Relaxed structures from a DFT study of these cases:
- an O vacancy with added 2 H near the interface of amorphous Al2O3 on amorphous SiO2
- an O vacancy near the interface of amorphous Al2O3 on amorphous SiO2

They can include metastable forms and reference structures, such as a clean host or a free molecule. Learned potentials proposed many of the starting structures, and made any amorphous part.

A periodic cell (Al52H2O147Si35, charge +2), relaxed in r2SCAN:
236
Lattice="11 0 0 0 11 0 0 0 24.3453" pbc="T T T"
Al 2.422 8.313 0.048
Al 5.391 0.985 0.137
Al 2.541 2.895 0.157
O 2.928 6.303 0.23
Si 7.136 7.386 0.252
O 1.096 1.936 0.398
Si 8.946 5.137 0.429
O 4.22 8.662 0.373
O 4.114 2.147 0.537
Al 6.061 4.79 0.6
O 2.381 10.234 0.58
Al 0.898 0.185 0.711
Al 10.564 2.796 0.845
O 9.491 1.524 1.182
O 7.711 4.321 1.188
O 6.1 6.516 1.22
Al 9.86 7.748 1.208
O 8.098 8.286 1.252
Al 3.845 10.005 1.561
O 5.163 0.164 1.748
O 9.581 6.026 1.677
O 1.882 7.918 1.709
O 2.689 3.718 1.799
Al 2.442 6.252 1.965
O 5.493 4.099 2.116
Al 4.223 2.939 2.185
O 10.964 3.548 2.409
Al 8.529 1.234 2.54
O 0.632 10.821 2.466
O 10.52 8.511 2.586
Al 7.431 9.059 2.825
Al 1.275 9.157 2.822
O 7.523 10.804 2.795
Al 5.481 6.741 2.946
Al 7.184 4.07 3.012
Al 10.372 5.142 3.008
O 5.832 8.427 3.028
O 7.124 2.239 3.133
O 1.265 5.51 3.064
O 3.082 9.838 3.135
Al 1.557 3.656 3.219
O 3.743 6.379 3.247
Al 5.962 0.825 3.254
O 4.446 1.96 3.638
O 8.806 4.357 3.746
Al 0.339 0.821 3.864
O 9.633 1.334 3.94
O 1.677 1.946 3.86
O 6.397 5.578 4.013
O 8.395 8.342 4.097
Al 10.21 7.997 4.31
O 10.205 6.262 4.361
O 2.811 3.996 4.513
O 0.978 8.57 4.487
Al 3.885 10.235 4.622
O 5.557 10.817 4.693
Al 3.047 5.701 4.8
Al 3.152 2.223 4.941
Al 9.493 2.353 5.36
O 10.976 3.271 5.417
Al 9.198 5.183 5.363
O 0.225 10.89 5.437
O 2.98 0.45 5.56
O 3.585 8.749 5.553
Al 6.266 5.885 5.804
Al 7.91 8.21 5.803
Al 1.891 8.349 5.912
O 4.363 5.64 6.011
O 8.537 3.637 6.127
O 1.994 6.608 6.094
O 7.952 10.021 6.128
Al 6.48 0.003 6.24
O 8.101 6.372 6.152
O 6.132 7.662 6.166
O 9.838 8.356 6.18
Al 9.685 10.408 6.415
Al 1.575 0.131 6.552
O 9.48 1.233 6.733
O 6.551 1.63 6.688
O 3.5 2.755 6.723
O 10.435 5.47 6.782
Al 4.739 8.483 6.821
O 6.187 4.431 6.92
Al 10.987 3.843 7.036
Al 4.457 4.201 7.088
Al 7.281 3.07 7.167
O 1.691 9.5 7.314
O 5.546 9.952 7.263
Al 9.688 6.882 7.576
O 1.23 1.424 7.692
O 1.572 4.237 7.706
Al 1.544 5.976 7.684
Al 2.413 2.752 8.243
O 10.106 10.447 8.165
Al 10.477 1.26 8.342
O 10.17 3.076 8.42
O 3.917 8.541 8.442
O 0.33 7.021 8.489
O 8.657 8.102 8.492
O 3.066 6.12 8.746
H 3.464 7.047 8.716
O 8.736 5.682 8.842
O 4.295 3.826 8.901
O 7.456 3.299 8.955
Al 2.394 9.358 8.979
Al 5.729 9.572 8.99
Al 8.895 9.695 9.188
O 7.296 10.41 9.273
Al 9.063 4.032 9.411
Al 7.723 6.985 9.477
O 4.997 0.025 9.698
O 6.18 7.918 9.661
Al 5.933 3.701 9.761
O 1.852 2.737 9.946
O 2.389 10.828 9.934
O 10.796 0.988 10.184
Al 3.864 5.275 10.207
H 1.176 5.428 10.304
Al 0.528 6.977 10.253
O 1.878 8.162 10.28
O 5.681 5.324 10.384
Al 6.622 0.634 10.485
Al 1.541 1.198 10.822
O 9.453 9.836 10.807
O 8.248 1.21 10.903
O 5.869 2.417 10.985
O 9.941 4.1 10.951
Al 3.995 10.796 11.121
Si 9.592 0.375 11.206
O 3.997 6.836 11.179
O 7.727 6.775 11.211
Al 1.22 3.878 11.331
Al 5.856 7.039 11.309
O 10.229 7.304 11.259
O 3.131 4.264 11.563
Si 2.884 7.949 11.631
O 3.634 9.293 11.878
O 5.757 10.952 11.93
O 3.033 0.972 12.027
O 7.617 3.951 12.046
O 0.849 2.291 12.223
Si 8.99 7.091 12.243
Si 9.179 4.261 12.411
Si 6.399 3.005 12.478
O 10.092 0.556 12.729
O 0.818 4.9 12.691
O 1.873 7.329 12.695
O 5.98 7.861 12.84
O 5.251 3.98 13.082
O 9.194 5.72 13.074
Si 3.637 4.097 13.168
O 8.55 8.27 13.229
O 6.776 1.777 13.448
Si 10.687 1.926 13.366
O 9.638 3.131 13.428
Si 6.048 0.308 13.494
Si 1.566 5.983 13.596
Si 3.187 1.144 13.67
O 3.092 2.749 13.88
Si 7.052 8.49 13.872
O 3.05 5.365 13.973
O 6.883 10.109 14.124
O 4.601 0.552 14.161
O 2.071 0.265 14.407
O 0.642 6.447 14.796
O 0.065 1.691 14.898
O 6.999 7.798 15.313
Si 1.041 0.622 15.623
O 0.276 10.341 16.174
Si 10.953 6.531 16.253
O 9.772 5.439 16.454
O 10.311 7.999 16.48
O 1.856 1.325 16.792
Si 6.843 7.864 16.92
O 1.132 6.273 17.307
O 5.379 7.282 17.265
Si 10.674 9.342 17.303
O 7.061 9.433 17.381
O 8.116 1.201 17.633
O 7.79 6.741 17.591
O 1.717 3.735 17.658
Si 8.82 5.518 17.781
O 3.17 8.292 17.935
O 8.165 4.021 17.977
Si 1.88 2.213 18.129
O 9.434 10.012 18.063
Si 7.948 10.61 18.131
Si 1.858 5.218 18.273
O 3.414 5.667 18.298
Si 4.198 7.095 18.316
O 0.69 8.978 18.486
Si 7.982 2.531 18.624
O 3.305 1.985 18.863
O 9.75 6.045 19.005
Si 2.192 8.975 19.017
O 0.744 1.7 19.189
O 6.503 2.303 19.28
O 2.64 10.487 19.253
O 7.299 10.795 19.618
O 1.109 5.184 19.718
Si 3.33 0.763 19.933
O 9.04 2.429 19.876
O 4.715 7.258 19.861
Si 6.325 0.968 20.204
O 4.83 0.396 20.274
Si 10.672 5.704 20.292
O 2.328 8.095 20.374
Si 0.787 1.373 20.796
O 9.723 4.69 21.111
Si 3.665 7.507 21.074
O 2.366 1.19 21.191
Si 9.587 3.117 21.25
O 10.937 0.085 21.254
O 0.014 6.809 21.384
O 0.085 2.588 21.59
O 6.606 1.37 21.721
O 3.405 6.18 21.95
O 4.291 8.622 22.065
O 9.92 8.938 22.131
O 8.6 2.81 22.494
Si 10.093 10.485 22.514
Si 0.016 7.837 22.606
O 8.654 0.183 22.729
Si 7.733 1.495 22.853
O 1.523 8.306 22.951
O 2.527 4.046 23.265
Si 3.475 5.334 23.314
Si 5.067 9.121 23.35
O 5.138 10.692 23.405
O 6.476 8.323 23.506
O 5.002 4.875 23.635
O 8 6.18 23.907
O 10.834 10.511 23.936
O 10.472 7.303 24.041
O 6.929 1.706 24.246
O 10.064 4.172 24.238

A periodic cell (Al52H2O147Si35, charge +1, net moment 1 μB), relaxed in r2SCAN:
236
Lattice="11 0 0 0 11 0 0 0 24.3453" pbc="T T T"
Al 5.38 0.969 0.148
Al 2.435 8.307 0.07
Al 2.533 2.907 0.184
O 2.921 6.281 0.248
Si 7.149 7.371 0.251
O 4.239 8.622 0.337
O 1.102 1.926 0.422
Si 8.942 5.111 0.447
O 4.096 2.134 0.546
Al 6.044 4.775 0.601
O 2.445 10.204 0.62
Al 0.972 0.166 0.73
Al 10.561 2.776 0.872
O 9.448 1.531 1.173
O 7.696 4.31 1.191
O 6.103 6.501 1.206
Al 9.876 7.72 1.234
O 8.118 8.274 1.242
Al 3.92 9.912 1.622
O 9.59 5.999 1.686
O 1.903 7.903 1.726
O 5.168 0.157 1.758
O 2.672 3.712 1.83
Al 2.433 6.227 1.997
O 5.473 4.067 2.096
Al 4.204 2.916 2.205
O 10.958 3.536 2.427
O 0.669 10.803 2.473
Al 8.512 1.248 2.552
O 10.549 8.494 2.599
Al 7.427 9.07 2.8
O 7.516 10.812 2.804
Al 5.46 6.777 2.938
O 5.79 8.482 2.872
Al 1.302 9.13 2.862
Al 7.147 4.077 3.03
Al 10.346 5.117 3.049
O 1.248 5.501 3.097
O 7.104 2.237 3.156
O 3.106 9.788 3.18
Al 5.948 0.809 3.289
Al 1.54 3.655 3.279
O 3.729 6.389 3.276
O 4.439 1.94 3.653
O 8.771 4.345 3.769
Al 0.342 0.797 3.87
O 9.65 1.348 3.918
O 1.671 1.94 3.902
O 6.362 5.587 3.952
O 8.404 8.365 4.063
Al 10.215 7.998 4.335
O 10.165 6.265 4.365
O 2.838 3.999 4.536
O 0.997 8.531 4.519
Al 3.875 10.169 4.697
O 5.537 10.783 4.722
Al 3.027 5.715 4.858
Al 3.165 2.207 4.965
Al 9.506 2.38 5.33
O 10.959 3.364 5.352
Al 9.151 5.215 5.397
O 0.204 10.855 5.418
O 2.97 0.427 5.584
O 3.563 8.716 5.647
Al 6.242 5.915 5.761
O 6.086 7.749 5.816
Al 7.885 8.195 5.76
Al 1.872 8.308 5.983
O 4.341 5.736 6.085
O 8.005 6.375 6.093
O 7.925 9.997 6.141
O 8.572 3.624 6.169
O 1.953 6.571 6.161
O 9.821 8.367 6.191
Al 6.431 10.915 6.287
Al 9.658 10.382 6.438
Al 1.544 0.088 6.544
O 6.153 4.293 6.624
O 9.498 1.232 6.688
O 3.529 2.753 6.731
O 6.562 1.528 6.758
O 10.353 5.538 6.807
Al 4.775 8.274 6.869
Al 10.938 3.924 6.987
Al 7.247 3.026 7.114
Al 4.482 4.228 7.094
O 1.591 9.489 7.341
O 5.498 9.822 7.332
O 1.189 1.412 7.634
O 1.557 4.224 7.587
Al 9.726 6.94 7.728
Al 1.602 5.962 7.813
Al 2.346 2.73 8.114
O 10.087 10.478 8.196
Al 10.45 1.298 8.294
O 10.174 3.114 8.392
O 3.655 8.334 8.383
O 8.582 8.17 8.517
O 0.377 7.039 8.588
H 3.488 7.356 8.732
O 8.734 5.762 8.832
O 7.435 3.366 8.895
O 4.445 3.941 8.878
O 2.946 6.068 8.944
Al 2.196 9.253 9.04
Al 5.853 9.759 9.042
Al 9.042 4.11 9.329
Al 7.434 6.987 9.267
Al 8.92 9.715 9.277
O 7.379 10.59 9.295
O 5.038 0.226 9.636
O 1.961 2.718 9.838
Al 5.985 3.828 9.777
H 0.812 5.05 9.843
O 6.023 8.178 9.806
O 2.359 10.8 9.882
O 10.81 1.1 10.164
Al 3.924 5.358 10.209
Al 0.551 6.753 10.422
Al 6.656 0.822 10.491
O 5.723 5.426 10.467
O 1.833 8.105 10.459
Al 1.549 1.246 10.737
O 9.709 4.154 10.94
O 9.444 10.014 10.89
O 8.263 1.406 10.953
O 5.897 2.562 11.034
Al 3.992 10.883 10.998
Al 1.32 4.017 11.074
O 7.67 6.936 11.081
O 10.181 7.498 11.1
Si 9.602 0.56 11.217
O 3.987 6.838 11.328
Al 5.839 7.175 11.358
O 3.14 4.247 11.506
Si 2.949 8.04 11.713
O 3.786 9.356 11.72
O 5.776 0.061 11.884
O 2.956 0.968 11.972
O 1.011 5.667 11.991
O 0.883 2.609 12.148
Si 8.946 7.258 12.069
O 7.508 4.102 12.336
Si 9.079 4.416 12.41
Si 6.317 3.092 12.576
O 10.17 0.821 12.709
O 9.216 5.915 12.94
O 5.967 7.884 12.939
Si 3.526 4.06 13.129
O 2.148 7.713 13.071
O 8.533 8.399 13.131
O 5.131 4.021 13.17
Si 10.765 2.197 13.324
Si 6.011 0.34 13.467
O 6.678 1.835 13.519
O 9.767 3.434 13.47
Si 1.561 6.247 13.451
Si 3.132 1.098 13.619
O 3.038 2.696 13.853
O 2.782 5.262 13.896
Si 7.084 8.556 13.873
O 4.533 0.486 14.101
O 6.863 10.171 14.127
O 2.003 0.235 14.356
O 0.458 6.363 14.588
O 0.176 1.891 14.845
O 7.123 7.87 15.327
Si 1.005 0.696 15.561
Si 10.912 6.537 16.108
O 0.138 10.473 16.107
O 9.707 5.498 16.409
O 10.371 8.043 16.361
O 1.862 1.301 16.763
Si 6.853 7.911 16.914
O 1.139 6.234 17.1
O 5.382 7.31 17.213
Si 10.667 9.384 17.218
O 7.017 9.481 17.393
O 8.147 1.223 17.624
O 1.675 3.721 17.62
O 7.78 6.797 17.633
Si 8.813 5.57 17.773
O 3.163 8.283 17.89
O 8.181 4.06 17.979
O 9.412 9.969 18.027
Si 1.873 2.204 18.092
Si 1.845 5.235 18.146
Si 7.953 10.632 18.117
O 3.409 5.66 18.155
Si 4.193 7.085 18.253
O 0.72 9.042 18.381
Si 8.007 2.56 18.611
O 3.302 2.007 18.827
O 9.77 6.096 18.976
Si 2.204 8.998 18.966
O 0.746 1.684 19.16
O 2.688 10.499 19.195
O 6.527 2.33 19.265
O 1.136 5.293 19.612
O 7.328 10.824 19.612
O 4.67 7.203 19.815
Si 3.348 0.781 19.893
O 9.066 2.447 19.855
O 4.85 0.436 20.241
Si 6.349 0.995 20.191
Si 10.706 5.751 20.254
O 2.328 8.137 20.341
Si 0.795 1.364 20.77
Si 3.652 7.509 21.049
O 9.785 4.699 21.058
O 10.945 0.08 21.23
O 2.377 1.183 21.152
Si 9.612 3.133 21.232
O 0.035 6.829 21.379
O 0.104 2.583 21.568
O 6.633 1.377 21.706
O 3.378 6.2 21.955
O 4.342 8.617 22.009
O 9.944 8.951 22.159
O 8.606 2.836 22.462
Si 10.125 10.505 22.523
Si 0.042 7.845 22.622
O 8.692 0.218 22.742
Si 7.746 1.517 22.853
O 1.556 8.308 22.953
O 2.53 4.041 23.271
Si 3.469 5.339 23.319
Si 5.087 9.102 23.326
O 5.171 10.674 23.399
O 6.497 8.302 23.49
O 5.003 4.886 23.616
O 8.03 6.172 23.91
O 10.905 10.549 23.919
O 10.512 7.314 24.06
O 6.905 1.723 24.222
O 10.059 4.146 24.249

A periodic cell (Al52H2O147Si35, charge +1, net moment 1 μB), relaxed in r2SCAN:
236
Lattice="11 0 0 0 11 0 0 0 24.3453" pbc="T T T"
Al 2.37 8.4 0.031
Al 5.364 0.989 0.115
Al 2.498 2.887 0.139
O 2.864 6.326 0.192
Si 7.127 7.407 0.246
O 4.176 8.697 0.345
O 1.041 1.937 0.38
Si 8.905 5.145 0.42
O 4.075 2.14 0.504
Al 6 4.8 0.576
O 2.359 10.284 0.605
Al 0.852 0.203 0.771
Al 10.52 2.801 0.859
O 9.457 1.522 1.208
O 7.655 4.346 1.156
O 6.062 6.532 1.17
Al 9.861 7.75 1.216
O 8.097 8.292 1.253
Al 3.827 10.01 1.595
O 5.146 0.178 1.73
O 9.561 6.027 1.658
O 1.849 7.979 1.684
O 2.636 3.678 1.776
Al 2.381 6.303 1.921
O 5.437 4.089 2.073
Al 4.176 2.924 2.172
O 10.922 3.547 2.415
O 0.609 10.845 2.526
Al 8.512 1.256 2.59
O 10.516 8.502 2.606
Al 7.431 9.076 2.838
O 7.503 10.822 2.802
Al 5.434 6.766 2.896
Al 1.252 9.172 2.865
Al 7.133 4.098 2.999
Al 10.319 5.141 3.014
O 1.219 5.531 3.001
O 5.824 8.444 2.971
O 7.085 2.259 3.11
Al 1.523 3.665 3.202
O 3.689 6.431 3.164
O 3.068 9.849 3.177
Al 5.93 0.839 3.259
O 4.407 1.963 3.633
O 8.756 4.374 3.724
Al 0.314 0.844 3.944
O 1.641 1.979 3.922
O 6.353 5.604 3.922
O 9.603 1.352 3.997
O 8.408 8.395 4.118
Al 10.202 7.986 4.347
O 10.18 6.256 4.359
O 2.77 4.045 4.452
O 0.975 8.557 4.52
Al 3.001 5.749 4.731
Al 3.854 10.269 4.682
O 5.541 10.793 4.675
Al 3.153 2.313 4.985
Al 9.412 2.373 5.43
Al 9.132 5.197 5.374
O 10.878 3.325 5.458
O 0.239 10.875 5.495
O 2.99 0.514 5.627
Al 6.199 5.957 5.734
O 3.557 8.808 5.656
O 4.365 5.733 5.812
Al 7.892 8.201 5.821
O 7.981 6.382 6.001
Al 1.869 8.336 5.97
O 8.405 3.656 6.124
O 1.948 6.592 6.117
O 7.977 10.021 6.145
Al 6.502 0.009 6.201
O 6.098 7.739 6.199
O 9.85 8.323 6.252
O 6.546 1.667 6.488
Al 9.691 10.408 6.488
Al 1.59 0.126 6.618
O 3.523 2.96 6.702
O 9.489 1.228 6.765
O 10.312 5.508 6.782
Al 4.735 8.551 6.934
O 6.082 4.595 6.972
Al 7.059 3.151 7.096
Al 10.953 3.932 7.066
Al 4.333 4.561 7.233
O 5.612 10.025 7.304
O 1.66 9.473 7.396
O 1.254 1.453 7.715
Al 9.823 6.903 7.717
O 1.525 4.23 7.769
Al 1.821 5.955 7.79
Al 2.518 2.776 8.216
O 10.111 10.493 8.245
Al 10.486 1.321 8.34
O 3.512 5.919 8.322
O 10.089 3.121 8.419
O 8.793 8.125 8.621
O 3.994 8.787 8.568
O 8.63 5.693 8.741
O 0.48 6.778 8.689
O 7.282 3.212 8.908
O 4.305 3.691 8.984
Al 5.701 9.672 9.049
Al 2.411 9.348 9.065
Al 8.835 4.026 9.291
Al 8.948 9.726 9.323
Al 7.696 7.011 9.427
O 7.326 10.402 9.431
O 5.077 0.255 9.719
O 6.19 7.952 9.652
H 0.538 4.455 9.83
O 2.069 2.663 9.933
Al 5.853 3.64 9.874
Al 3.88 5.342 10.038
O 2.401 10.846 9.98
O 10.838 1.127 10.199
H 10.954 4.294 10.319
O 5.715 5.321 10.369
O 1.924 8.133 10.402
Al 0.66 6.847 10.498
Al 6.686 0.704 10.576
Al 1.566 1.234 10.823
O 9.328 4.135 10.942
O 9.543 9.983 10.919
O 8.288 1.323 10.986
Al 4.024 10.918 11.084
Si 9.658 0.532 11.247
O 5.951 2.532 11.246
Al 1.697 3.958 11.17
O 4.018 6.792 11.177
O 7.753 6.794 11.171
O 10.237 7.464 11.172
Al 5.875 7.008 11.265
Si 3.052 8.011 11.647
O 3.373 4.097 11.735
O 3.896 9.315 11.669
O 1.102 5.611 11.932
O 5.777 0.026 11.983
O 2.962 0.92 12.113
O 0.945 2.621 12.18
Si 9.016 7.192 12.159
Si 8.996 4.383 12.496
O 10.265 0.792 12.722
O 7.432 4.156 12.708
Si 6.337 3.021 12.804
O 5.977 7.778 12.837
O 9.323 5.861 13.013
O 2.243 7.648 12.993
O 8.531 8.345 13.163
Si 10.826 2.184 13.338
Si 3.58 3.955 13.36
Si 1.624 6.209 13.431
O 9.792 3.382 13.452
Si 6.027 0.27 13.565
O 5.16 3.836 13.558
O 6.781 1.715 13.651
Si 3.136 1.036 13.758
Si 7.042 8.443 13.844
O 2.78 5.214 13.989
O 2.973 2.619 14.056
O 4.561 0.461 14.216
O 6.818 10.035 14.174
O 2.021 0.141 14.479
O 0.496 6.411 14.534
O 0.211 1.874 14.863
O 7.054 7.717 15.276
Si 0.979 0.663 15.618
Si 10.93 6.522 16.061
O 0.057 10.466 16.13
O 9.742 5.458 16.348
O 10.356 8.012 16.337
O 1.798 1.264 16.845
Si 6.854 7.835 16.87
O 1.159 6.222 17.052
O 5.384 7.279 17.223
Si 10.646 9.338 17.223
O 7.058 9.413 17.312
O 8.187 1.15 17.607
O 1.68 3.723 17.628
O 7.78 6.713 17.572
Si 8.84 5.51 17.712
O 8.231 3.99 17.924
O 3.212 8.341 17.91
Si 1.851 2.213 18.136
Si 1.847 5.246 18.133
O 9.408 9.88 18.086
Si 7.955 10.56 18.094
O 3.402 5.689 18.163
Si 4.199 7.104 18.27
O 0.736 8.988 18.343
Si 8.031 2.5 18.576
O 3.29 2.01 18.848
O 9.78 6.07 18.913
Si 2.2 9.007 18.972
O 0.737 1.73 19.233
O 6.536 2.276 19.201
O 2.599 10.523 19.263
O 1.137 5.32 19.596
O 7.281 10.756 19.564
O 9.061 2.409 19.847
O 4.679 7.215 19.829
Si 3.327 0.792 19.922
Si 6.334 0.953 20.141
O 4.831 0.402 20.208
Si 10.693 5.759 20.216
O 2.316 8.12 20.326
Si 0.804 1.387 20.837
O 9.778 4.694 21.003
Si 3.635 7.503 21.046
O 2.397 1.238 21.199
Si 9.586 3.135 21.214
O 0.013 0.072 21.317
O 10.982 6.85 21.343
O 0.057 2.58 21.624
O 6.622 1.35 21.651
O 3.334 6.182 21.916
O 4.298 8.603 22.034
O 9.888 8.967 22.144
O 8.535 2.89 22.418
Si 10.996 7.861 22.592
Si 10.106 10.505 22.554
O 8.702 0.28 22.713
Si 7.715 1.547 22.806
O 1.505 8.357 22.907
O 2.481 4.049 23.25
Si 3.416 5.349 23.296
Si 5.045 9.134 23.332
O 5.12 10.708 23.358
O 6.464 8.359 23.51
O 4.95 4.902 23.599
O 8.005 6.218 23.886
O 10.49 7.324 24.038
O 10.803 10.479 23.998
O 6.883 1.745 24.177
O 10.01 4.159 24.229

A periodic cell (Al52H2O147Si35), relaxed in r2SCAN:
236
Lattice="11 0 0 0 11 0 0 0 24.3453" pbc="T T T"
Al 2.413 8.327 0.035
Al 5.379 0.946 0.121
Al 2.516 2.863 0.117
O 2.896 6.263 0.168
Si 7.176 7.363 0.231
O 4.221 8.623 0.292
O 1.076 1.9 0.411
Si 8.962 5.102 0.431
O 4.067 2.081 0.502
Al 6.041 4.739 0.556
O 2.419 10.21 0.596
Al 0.928 0.146 0.769
Al 10.548 2.759 0.887
O 7.704 4.303 1.147
O 6.097 6.478 1.125
O 9.459 1.508 1.246
Al 9.894 7.697 1.242
O 8.137 8.249 1.247
Al 3.902 9.914 1.582
O 5.195 0.107 1.71
O 2.65 3.7 1.735
O 9.609 5.979 1.676
O 1.875 7.881 1.673
Al 2.422 6.201 1.914
O 5.479 4 2.029
Al 4.175 2.897 2.162
O 10.945 3.556 2.412
O 0.643 10.742 2.508
O 10.555 8.431 2.629
Al 8.549 1.234 2.652
Al 5.449 6.75 2.843
O 5.824 8.44 2.847
Al 7.453 9.042 2.829
O 7.546 10.787 2.829
Al 1.302 9.073 2.872
Al 7.179 4.046 2.987
Al 10.327 5.112 3.073
O 1.286 5.495 3.097
O 3.731 6.357 3.141
O 3.107 9.742 3.131
O 7.105 2.214 3.15
Al 1.537 3.614 3.195
Al 5.948 0.78 3.254
O 4.406 1.867 3.57
O 1.613 1.898 3.829
O 8.785 4.337 3.755
O 6.395 5.568 3.8
Al 0.349 0.699 3.953
O 9.686 1.336 4.024
O 8.424 8.356 4.109
O 2.844 3.92 4.383
O 10.192 6.225 4.409
Al 10.228 7.96 4.385
O 0.989 8.54 4.547
Al 2.93 5.659 4.703
Al 3.868 10.115 4.662
O 5.533 10.738 4.668
Al 3.102 2.123 4.871
O 2.92 0.349 5.508
Al 9.618 2.348 5.484
O 0.039 3.365 5.524
Al 9.18 5.146 5.463
O 3.549 8.634 5.541
O 0.237 10.82 5.549
Al 6.237 5.827 5.584
O 4.356 5.544 5.766
O 6.095 7.644 5.831
Al 7.902 8.109 5.806
O 7.961 6.286 6.022
Al 1.891 8.244 5.996
O 8.538 3.548 6.144
O 1.921 6.492 6.06
O 9.844 8.331 6.242
O 7.892 9.915 6.245
Al 6.378 10.846 6.269
O 6.172 4.266 6.525
Al 9.652 10.339 6.533
O 3.465 2.658 6.554
Al 1.622 0.06 6.666
O 6.54 1.46 6.74
O 9.513 1.185 6.791
Al 4.478 4.077 6.803
Al 4.736 8.153 6.759
O 10.313 5.529 6.867
Al 7.201 2.977 7.096
Al 0.151 4.046 7.13
O 5.269 9.81 7.202
O 1.794 9.419 7.463
O 1.296 1.429 7.727
O 1.793 4.375 7.714
O 3.727 7.083 7.799
Al 2.131 6.13 7.892
Al 9.915 6.925 7.859
Al 2.615 2.833 8.233
Al 10.528 1.324 8.343
O 10.072 10.451 8.283
O 10.21 3.16 8.408
O 4.343 3.741 8.578
O 0.634 6.988 8.64
O 8.708 8.103 8.598
O 8.702 5.722 8.844
O 7.261 3.39 8.858
O 6.001 7.798 8.908
Al 5.513 9.737 8.942
Al 8.915 4.031 9.299
Al 7.523 6.945 9.325
Al 2.206 9.301 9.279
Al 8.816 9.706 9.296
O 7.145 10.33 9.352
Al 4.391 7.083 9.486
O 3.941 8.981 9.468
O 4.927 0.385 9.602
H 2.882 5.971 9.554
Al 5.702 3.866 9.719
O 2.026 2.757 9.914
H 0.741 4.984 10.016
O 2.193 10.858 10.064
O 10.765 1.151 10.193
O 5.827 5.583 10.211
Al 6.533 0.779 10.402
Al 0.683 6.673 10.529
O 8.165 1.385 10.698
O 1.901 8.065 10.688
Al 1.499 1.347 10.839
O 9.35 10.039 10.906
O 9.379 4.085 10.956
Al 3.886 10.869 10.996
O 5.804 2.684 11.079
O 7.612 7.177 11.102
O 10.219 7.444 11.052
Si 9.501 0.606 11.152
Al 1.569 4.049 11.18
O 4.304 7.165 11.335
Al 5.988 6.633 11.758
O 5.738 10.992 11.821
O 3.169 4.082 11.87
Si 3.07 8.13 11.92
O 2.971 1.074 12.034
O 1.087 5.663 12.12
Si 8.999 7.332 12.059
O 3.582 9.583 12.145
O 0.8 2.631 12.165
Si 8.916 4.434 12.437
O 7.299 4.265 12.538
Si 6.211 3.078 12.646
O 9.943 0.925 12.673
O 9.138 5.953 12.889
O 8.618 8.435 13.174
Si 10.652 2.24 13.299
O 2.427 7.541 13.265
O 6.149 7.466 13.258
Si 5.986 0.263 13.402
O 6.72 1.738 13.414
Si 3.457 3.901 13.427
O 9.66 3.485 13.5
O 5.079 3.851 13.508
Si 1.641 6.166 13.594
Si 3.111 1.011 13.676
Si 7.195 8.46 13.984
O 4.556 0.457 14.119
O 6.777 10.043 14.067
O 2.94 2.546 14.156
O 2.704 5.109 14.218
O 1.97 0.119 14.389
O 0.433 6.43 14.616
O 0.104 1.843 14.79
Si 0.947 0.673 15.526
O 7.379 7.941 15.491
Si 10.883 6.557 16.131
O 0.045 10.488 16.119
O 9.658 5.534 16.425
O 10.338 8.05 16.427
O 1.775 1.289 16.752
Si 6.896 7.92 17.021
O 1.102 6.226 17.129
O 5.4 7.311 17.165
Si 10.644 9.404 17.25
O 6.986 9.482 17.544
O 1.625 3.708 17.636
O 8.15 1.216 17.677
Si 8.813 5.569 17.818
O 7.757 6.787 17.796
O 3.159 8.255 17.844
O 8.189 4.055 18
Si 1.825 2.181 18.077
Si 1.843 5.222 18.141
O 3.413 5.637 18.096
O 9.405 9.961 18.11
Si 4.199 7.062 18.195
Si 7.955 10.637 18.207
O 0.737 9.075 18.38
Si 8.012 2.565 18.641
O 3.266 1.996 18.801
Si 2.228 8.987 18.933
O 9.812 6.052 18.999
O 0.721 1.647 19.169
O 2.747 10.476 19.159
O 6.527 2.359 19.286
O 1.189 5.294 19.636
O 7.353 10.87 19.705
O 4.683 7.176 19.757
Si 3.346 0.777 19.869
O 9.07 2.463 19.887
O 4.85 0.473 20.244
Si 6.343 1.038 20.229
Si 10.753 5.738 20.275
O 2.357 8.126 20.306
Si 0.786 1.325 20.776
Si 3.678 7.483 21.004
O 2.372 1.143 21.134
O 9.85 4.69 21.105
O 10.94 0.045 21.255
Si 9.634 3.128 21.265
O 0.05 6.85 21.371
O 0.112 2.543 21.591
O 6.601 1.449 21.739
O 3.388 6.169 21.894
O 4.386 8.575 21.969
O 9.905 8.938 22.183
O 8.615 2.844 22.486
Si 10.097 10.491 22.546
Si 0.042 7.857 22.621
O 8.67 0.229 22.728
Si 7.737 1.536 22.87
O 1.554 8.354 22.907
O 2.534 4.001 23.201
Si 3.465 5.307 23.263
Si 5.1 9.087 23.297
O 5.179 10.662 23.348
O 6.52 8.312 23.485
O 4.997 4.853 23.568
O 8.082 6.183 23.885
O 10.855 10.529 23.953
O 10.559 7.312 24.069
O 6.902 1.724 24.238
O 10.074 4.124 24.239
